Relaxed structures: Fm-3m HfN(100) on I4/mcm W5Si3(100)

9 cells of HfN(100) on 2 of W5Si3(100), with [01-1] along [010]; the film is strained by +2.9% and +0.2% in the plane and −0.3% along its normal. The learned potential PET-MAD placed the film on the substrate, for up to three pairs of terminations. DFT then relaxed up to 6 Å on each side of the interface, with the rest of the substrate held and the rest of the film rigid, and the same atoms of each slab alone.

The interface (54 Hf, 54 N, 36 Si and 60 W atoms), relaxed in r2SCAN+rVV10:
204
Lattice="0 9.5955 0 -9.8506 0 0 0 0 40.96" pbc="T T F"
W -9.848 4.175 6.605
W -4.922 4.175 6.605
W -7.385 5.421 6.604
W -2.46 5.421 6.604
Si -7.386 2.991 7.249
Si -2.46 2.991 7.249
Si -9.845 6.6 7.247
Si -4.919 6.6 7.247
W -9.848 2.219 8.273
W -4.922 2.219 8.273
W -7.387 7.379 8.274
W -2.462 7.379 8.274
Si -8.621 0.002 8.626
Si -6.157 0.003 8.627
Si -3.696 0.002 8.626
Si -1.231 0.003 8.627
W -8.617 4.798 8.991
W -6.155 4.795 8.99
W -3.692 4.798 8.991
W -1.23 4.795 8.99
W -7.389 2.121 9.639
W -2.464 2.121 9.639
W -9.85 7.479 9.634
W -4.924 7.479 9.634
Si -9.848 3.16 10.584
Si -4.923 3.16 10.584
Si -7.383 6.436 10.584
Si -2.458 6.436 10.584
W -4.928 0.663 10.991
W -0.002 0.663 10.991
W -7.386 8.934 10.988
W -2.461 8.934 10.988
W -7.388 4.06 11.585
W -2.462 4.06 11.585
W -9.849 5.538 11.581
W -4.924 5.538 11.581
Si -7.388 1.61 12.101
Si -2.463 1.61 12.101
Si -4.925 7.986 12.101
Si 0 7.986 12.101
W -4.925 2.653 12.985
W 0 2.653 12.985
W -7.388 6.943 12.985
W -2.463 6.943 12.985
W -8.619 0 13.71
W -6.157 0 13.71
W -3.694 0 13.71
W -1.231 0 13.71
Si -8.619 4.798 13.71
Si -6.157 4.798 13.71
Si -3.694 4.798 13.71
Si -1.231 4.798 13.71
W -7.388 2.653 14.435
W -2.463 2.653 14.435
W -4.925 6.943 14.435
W 0 6.943 14.435
Si -4.924 1.595 15.321
Si -0.003 1.602 15.307
Si -7.389 8.001 15.321
Si -2.46 7.993 15.307
W -9.843 4.045 15.839
W -2.47 5.55 15.839
W -4.934 4.039 15.862
W -7.379 5.556 15.863
W -7.382 0.682 16.427
W -2.468 0.666 16.407
W -9.845 8.929 16.407
W -4.932 8.913 16.427
Si -2.47 3.164 16.837
Si -9.844 6.431 16.838
Si -7.379 3.171 16.868
Si -4.933 6.424 16.868
W -9.834 2.131 17.759
W -4.943 2.119 17.795
W -7.37 7.477 17.796
W -2.478 7.464 17.759
W -8.617 4.812 18.44
W -3.697 4.783 18.438
W -1.231 4.797 18.406
W -6.157 4.798 18.485
Si -8.609 0.028 18.772
Si -6.157 0 18.817
Si -1.231 0 18.763
Si -3.703 9.567 18.771
W -2.463 2.149 19.099
W 0.001 7.446 19.099
W -7.377 2.229 19.203
W -4.935 7.366 19.202
Si -9.776 2.991 20.138
Si -2.538 6.603 20.138
Si -4.96 3.02 20.169
Si -7.35 6.574 20.168
W -2.303 4.066 20.731
W -0.162 5.528 20.732
W -7.524 4.267 20.99
W -4.789 5.331 20.988
Hf -9.498 3.208 22.893
N -1.23 4.797 22.936
Hf -2.813 6.386 22.894
Hf -6.131 3.118 23.047
Hf -6.181 6.476 23.047
Hf -9.444 0.036 23.139
N -4.53 1.523 23.107
Hf -2.992 3.051 23.096
Hf -9.319 6.542 23.095
N -7.782 8.071 23.107
Hf -2.867 9.557 23.14
Hf -6.156 -0.001 23.152
N -7.794 1.542 23.173
N -1.252 1.541 23.163
N -7.747 4.755 23.155
N -4.565 4.839 23.155
N -4.517 8.052 23.174
N -1.209 8.053 23.164
N -9.455 3.205 25.227
N -2.857 6.388 25.228
N -9.437 0.003 25.253
N -6.163 3.2 25.28
N -2.859 3.209 25.287
Hf -7.801 4.768 25.298
Hf -4.511 4.825 25.298
Hf -1.231 4.797 25.289
N -9.453 6.384 25.286
N -6.148 6.394 25.281
N -6.156 9.595 25.269
N -2.875 9.591 25.253
Hf -7.826 1.639 25.366
Hf -4.526 1.609 25.381
Hf -1.214 1.62 25.363
Hf -7.786 7.984 25.381
Hf -4.486 7.954 25.366
Hf -1.247 7.974 25.363
Hf -9.441 0.011 27.537
Hf -6.155 -0.001 27.542
Hf -2.865 3.193 27.541
Hf -9.446 6.401 27.541
Hf -2.87 9.582 27.537
N -7.793 1.6 27.597
N -4.508 1.605 27.602
N -1.241 1.607 27.596
Hf -9.443 3.19 27.552
Hf -6.163 3.187 27.55
N -7.798 4.803 27.565
N -4.513 4.791 27.565
N -1.23 4.797 27.553
Hf -6.147 6.407 27.55
Hf -2.867 6.404 27.552
N -7.803 7.989 27.602
N -4.518 7.993 27.597
N -1.219 7.987 27.596
N -9.439 -0.001 29.793
N -6.155 -0.001 29.793
N -2.872 -0.001 29.793
Hf -7.797 1.599 29.793
Hf -4.513 1.599 29.793
Hf -1.23 1.599 29.793
N -9.439 3.198 29.793
N -6.155 3.198 29.793
N -2.872 3.198 29.793
Hf -7.797 4.797 29.793
Hf -4.513 4.797 29.793
Hf -1.23 4.797 29.793
N -9.439 6.396 29.793
N -6.155 6.396 29.793
N -2.872 6.396 29.793
Hf -7.797 7.996 29.793
Hf -4.513 7.996 29.793
Hf -1.23 7.996 29.793
Hf -9.436 3.197 32.033
Hf -6.153 3.197 32.033
Hf -2.869 3.197 32.033
Hf -9.436 6.396 32.033
Hf -6.153 6.396 32.033
Hf -2.869 6.396 32.033
Hf -9.436 9.594 32.033
Hf -6.153 9.594 32.033
Hf -2.869 9.594 32.033
N -7.793 1.598 32.06
N -4.509 1.598 32.06
N -1.226 1.598 32.06
N -7.793 4.797 32.06
N -4.509 4.797 32.06
N -1.226 4.797 32.06
N -7.793 7.995 32.06
N -4.509 7.995 32.06
N -1.226 7.995 32.06
Hf -7.792 1.599 34.182
Hf -4.509 1.599 34.182
Hf -1.225 1.599 34.182
Hf -7.792 4.797 34.182
Hf -4.509 4.797 34.182
Hf -1.225 4.797 34.182
Hf -7.792 7.995 34.182
Hf -4.509 7.995 34.182
Hf -1.225 7.995 34.182
N -9.432 -0.001 34.368
N -6.148 -0.001 34.368
N -2.865 -0.001 34.368
N -9.432 3.198 34.368
N -6.148 3.198 34.368
N -2.865 3.198 34.368
N -9.432 6.396 34.368
N -6.148 6.396 34.368
N -2.865 6.396 34.368

The strained slab of Fm-3m HfN(100) alone (54 Hf and 54 N atoms), relaxed in r2SCAN+rVV10:
108
Lattice="0 9.5955 0 -9.8506 0 0 0 0 25.6" pbc="T T F"
N -7.8 1.6 7.161
N -4.516 1.6 7.161
N -1.233 1.6 7.161
N -7.8 4.799 7.161
N -4.516 4.799 7.161
N -1.232 4.798 7.161
N -7.8 7.997 7.161
N -4.516 7.997 7.161
N -1.233 7.997 7.161
Hf -9.441 0.001 7.329
Hf -6.158 0.001 7.329
Hf -2.874 0.001 7.329
Hf -9.441 3.199 7.329
Hf -6.158 3.199 7.329
Hf -2.874 3.2 7.329
Hf -9.442 6.398 7.329
Hf -6.158 6.398 7.329
Hf -2.874 6.398 7.329
N -9.442 0.001 9.407
N -6.157 0.001 9.407
N -2.874 0.001 9.407
N -9.441 3.2 9.407
N -6.158 3.2 9.407
N -2.874 3.199 9.407
N -9.441 6.398 9.407
N -6.158 6.398 9.407
N -2.874 6.398 9.407
Hf -7.799 1.6 9.508
Hf -4.516 1.6 9.508
Hf -1.232 1.601 9.508
Hf -7.8 4.799 9.508
Hf -4.515 4.799 9.508
Hf -1.233 4.799 9.508
Hf -7.799 7.998 9.508
Hf -4.516 7.997 9.508
Hf -1.232 7.997 9.508
Hf -9.441 0.001 11.645
Hf -6.157 0.001 11.645
Hf -2.874 0.001 11.646
Hf -9.441 3.2 11.646
Hf -6.157 3.2 11.646
Hf -2.874 3.2 11.646
Hf -9.441 6.398 11.646
Hf -6.157 6.398 11.646
Hf -2.874 6.398 11.645
N -7.799 1.601 11.742
N -4.515 1.601 11.742
N -1.232 1.601 11.742
N -7.799 4.799 11.742
N -4.516 4.799 11.742
N -1.232 4.799 11.742
N -7.799 7.998 11.742
N -4.515 7.998 11.742
N -1.232 7.998 11.742
N -9.441 0.001 13.918
N -6.157 0.001 13.918
N -2.873 0.001 13.918
Hf -7.799 1.601 13.918
Hf -4.515 1.601 13.918
Hf -1.232 1.601 13.918
N -9.441 3.2 13.918
N -6.157 3.2 13.918
N -2.873 3.2 13.918
Hf -7.799 4.799 13.918
Hf -4.515 4.799 13.918
Hf -1.232 4.799 13.918
N -9.441 6.398 13.918
N -6.157 6.398 13.918
N -2.873 6.398 13.918
Hf -7.799 7.998 13.918
Hf -4.515 7.998 13.918
Hf -1.232 7.998 13.918
Hf -9.438 0.001 16.159
Hf -6.155 0.001 16.159
Hf -2.871 0.001 16.159
N -7.795 1.6 16.186
N -4.511 1.6 16.186
N -1.228 1.6 16.186
Hf -9.438 3.199 16.159
Hf -6.155 3.199 16.159
Hf -2.871 3.199 16.159
N -7.795 4.799 16.186
N -4.511 4.799 16.186
N -1.228 4.799 16.186
Hf -9.438 6.398 16.159
Hf -6.155 6.398 16.159
Hf -2.871 6.398 16.159
N -7.795 7.997 16.186
N -4.511 7.997 16.186
N -1.228 7.997 16.186
Hf -7.794 1.6 18.308
Hf -4.511 1.6 18.308
Hf -1.227 1.6 18.308
Hf -7.794 4.799 18.308
Hf -4.511 4.799 18.308
Hf -1.227 4.799 18.308
Hf -7.794 7.997 18.308
Hf -4.511 7.997 18.308
Hf -1.227 7.997 18.308
N -9.434 0.001 18.493
N -6.15 0.001 18.493
N -2.867 0.001 18.493
N -9.434 3.2 18.493
N -6.15 3.2 18.493
N -2.867 3.2 18.493
N -9.434 6.398 18.493
N -6.15 6.398 18.493
N -2.867 6.398 18.493
